Relaxed point defects in Ag2GeS3 (P212121)

Each is one defect in a periodic cell, named by the atoms that it adds and removes. Nearby atoms may have rearranged, and its site needn't be the most stable one. Unless it was free, the lattice is the bulk crystal's, which may come from another functional.

Ge in place of one Ag atom (Ag15Ge9S24, charge +1), loosely relaxed in r2SCAN+rVV10:
48
Lattice="5.1847 -8.9155 0 -5.1847 -8.9155 0 0 0 -11.0263" pbc="T T T"
S -2.232 -12.55 -10.648
S -1.919 -3.546 -10.508
Ge 2.256 -5.69 -10.327
Ge -2.879 -5.531 -10.343
S 3.724 -7.37 -10.007
Ag -2.932 -9.717 -9.864
S -1.626 -7.291 -9.81
Ag 2.338 -9.743 -9.616
Ag -0.49 -12.585 -8.773
Ag -0.235 -3.779 -8.646
S 1.102 -14.438 -8.46
S 1.216 -5.885 -8.382
S -1.15 -10.173 -8.208
S 4.216 -9.941 -7.972
Ag 0.48 -8.306 -7.776
Ge -0.305 -16.4 -7.45
Ag 3.076 -5.404 -6.825
Ag -2.28 -5.13 -6.779
S 1.526 -3.043 -6.655
S 1.626 -11.652 -6.634
Ge -2.388 -10.11 -6.392
S -3.293 -8.092 -6.156
Ge 3.037 -10.028 -6.086
S 2.1 -8.069 -5.731
S -0.382 -14.103 -5.109
S -0.626 -5.377 -5.036
Ge 0.339 -12.04 -4.833
Ge 0.354 -3.414 -4.765
S -1.13 -10.364 -4.558
S -0.942 -1.65 -4.278
Ag -4.743 -8.188 -4.223
Ag 0.347 -7.97 -4.056
Ag -2.057 -14.153 -3.136
Ag -2.299 -5.096 -3.115
S 1.394 -11.927 -2.899
S 1.551 -3.365 -2.91
S 3.779 -7.643 -2.661
S -1.546 -7.745 -2.483
Ag -2.88 -9.849 -2.345
Ag 2.154 -9.52 -2.256
Ag -0.494 -12.294 -1.32
Ag -0.268 -3.704 -1.249
S 1.05 -14.767 -1.14
S 1.002 -6.166 -1.084
Ge -0.203 -16.627 -0.811
Ge -0.407 -7.83 -0.595
S -4.665 -9.752 -0.493
S 0.529 -9.79 -0.219
